Relaxed structures from a DFT study of O at the Σ11 (113)[1-10] symmetric tilt grain boundary in fcc Ir

They can include metastable forms and reference structures, such as a clean host or a free molecule. Learned potentials proposed many of the starting structures, and made any amorphous part.

A bicrystal and its third vector (Ir153O), relaxed in r2SCAN:
154
Lattice="9.5158 -4.5086 0.0062 0 9.0173 -0.0124 0 -0.0355 25.7458" pbc="T T T"
Ir 7.478 -2.275 0.012
Ir 0.681 2.235 -0.001
Ir 3.399 2.235 -0.001
Ir 6.118 2.234 0
Ir 8.838 2.234 -0.006
Ir 2.04 6.744 -0.001
Ir 4.758 6.743 -0.006
Ir 2.04 0.204 1.287
Ir 4.759 0.207 1.291
Ir 7.479 0.207 1.292
Ir 0.68 4.717 1.284
Ir 3.4 4.717 1.29
Ir 6.117 4.715 1.292
Ir 8.837 4.716 1.291
Ir 2.04 2.674 2.337
Ir 4.759 2.674 2.341
Ir 7.476 2.674 2.343
Ir 0.68 7.181 2.332
Ir 3.4 7.181 2.338
Ir 6.12 -1.834 2.355
Ir 8.837 -1.835 2.353
Ir 0.68 0.622 3.552
Ir 3.4 0.622 3.552
Ir 6.116 0.624 3.554
Ir 8.836 0.624 3.555
Ir 2.04 5.13 3.556
Ir 4.76 5.133 3.555
Ir 7.48 5.133 3.554
Ir 4.76 -1.437 4.705
Ir 7.486 -1.435 4.721
Ir 0.682 3.072 4.697
Ir 3.398 3.072 4.691
Ir 6.11 3.074 4.708
Ir 8.836 3.071 4.693
Ir 2.04 7.582 4.688
Ir 8.842 -3.481 5.869
Ir 2.04 1.03 5.862
Ir 4.754 1.028 5.857
Ir 7.476 1.026 5.859
Ir 0.682 5.534 5.856
Ir 3.399 5.534 5.863
Ir 6.12 5.534 5.859
Ir 3.398 -1.026 7.023
Ir 6.118 -1.021 7.024
Ir 8.839 -1.022 7.03
Ir 2.04 3.487 7.026
Ir 4.757 3.487 7.017
Ir 7.478 3.488 7.012
Ir 0.682 7.991 7.005
Ir 7.488 -3.079 8.197
Ir 0.688 1.449 8.183
Ir 3.392 1.449 8.183
Ir 6.108 1.43 8.184
Ir 8.836 1.435 8.18
Ir 2.04 5.946 8.208
Ir 4.76 5.944 8.18
Ir 2.04 -0.617 9.334
Ir 4.759 -0.616 9.324
Ir 7.482 -0.622 9.327
Ir 3.38 3.893 9.346
Ir 6.114 3.887 9.315
Ir 8.837 3.892 9.312
Ir 0.701 3.893 9.353
Ir 6.124 -2.677 10.541
Ir 8.864 -2.652 10.547
Ir 7.473 1.831 10.528
Ir 4.732 1.857 10.535
Ir 0.656 6.359 10.48
Ir 3.424 6.359 10.486
Ir 2.04 1.867 10.555
Ir 0.662 -0.194 11.59
Ir 3.418 -0.194 11.596
Ir 6.13 -0.202 11.59
Ir 8.852 -0.207 11.59
Ir 4.745 4.302 11.578
Ir 7.466 4.307 11.577
O 2.041 4.926 12.405
Ir 2.04 6.836 12.781
Ir 7.474 -2.273 12.881
Ir 0.658 2.216 12.873
Ir 3.422 2.216 12.867
Ir 6.122 2.236 12.869
Ir 8.837 2.233 12.852
Ir 4.759 6.741 12.852
Ir 4.755 4.229 14.146
Ir 0.672 -0.285 14.169
Ir 3.408 -0.285 14.175
Ir 6.12 -0.269 14.176
Ir 8.842 -0.279 14.159
Ir 2.04 4.136 14.151
Ir 7.476 4.239 14.163
Ir 6.117 -2.734 15.214
Ir 8.832 -2.728 15.227
Ir 2.04 1.753 15.192
Ir 4.764 1.781 15.215
Ir 7.479 1.774 15.202
Ir 0.68 6.281 15.196
Ir 3.4 6.281 15.202
Ir 2.04 -0.692 16.424
Ir 4.76 -0.684 16.434
Ir 7.48 -0.685 16.438
Ir 0.687 3.823 16.422
Ir 3.393 3.823 16.416
Ir 6.117 3.824 16.425
Ir 8.836 3.825 16.421
Ir 7.478 -3.142 17.573
Ir 0.682 1.365 17.563
Ir 3.399 1.365 17.563
Ir 6.119 1.366 17.561
Ir 8.841 1.363 17.558
Ir 2.04 5.874 17.554
Ir 4.755 5.872 17.558
Ir 3.401 -1.096 18.739
Ir 6.119 -1.097 18.743
Ir 8.837 -1.097 18.743
Ir 2.04 3.413 18.728
Ir 4.759 3.412 18.731
Ir 7.478 3.412 18.731
Ir 0.68 7.921 18.721
Ir 8.837 -3.552 19.893
Ir 2.04 0.957 19.881
Ir 4.759 0.957 19.881
Ir 7.481 0.957 19.877
Ir 0.683 5.467 19.876
Ir 3.398 5.467 19.882
Ir 6.115 5.465 19.877
Ir 3.4 3.001 21.05
Ir 2.04 7.509 21.045
Ir 4.759 -1.509 21.063
Ir 7.477 -1.508 21.064
Ir 0.681 3.001 21.056
Ir 6.119 3.001 21.052
Ir 8.837 3 21.05
Ir 0.68 0.55 22.189
Ir 3.401 0.55 22.189
Ir 8.836 0.549 22.188
Ir 6.118 0.552 22.188
Ir 2.04 5.058 22.189
Ir 4.76 5.058 22.188
Ir 7.478 5.06 22.188
Ir 6.119 -1.907 23.416
Ir 8.839 -1.907 23.416
Ir 2.04 2.602 23.405
Ir 4.757 2.602 23.404
Ir 7.477 2.602 23.404
Ir 0.68 7.11 23.397
Ir 3.401 7.11 23.403
Ir 0.68 4.643 24.447
Ir 2.04 0.136 24.452
Ir 4.759 0.133 24.455
Ir 7.478 0.135 24.455
Ir 3.401 4.643 24.453
Ir 6.118 4.643 24.455
Ir 8.837 4.642 24.455
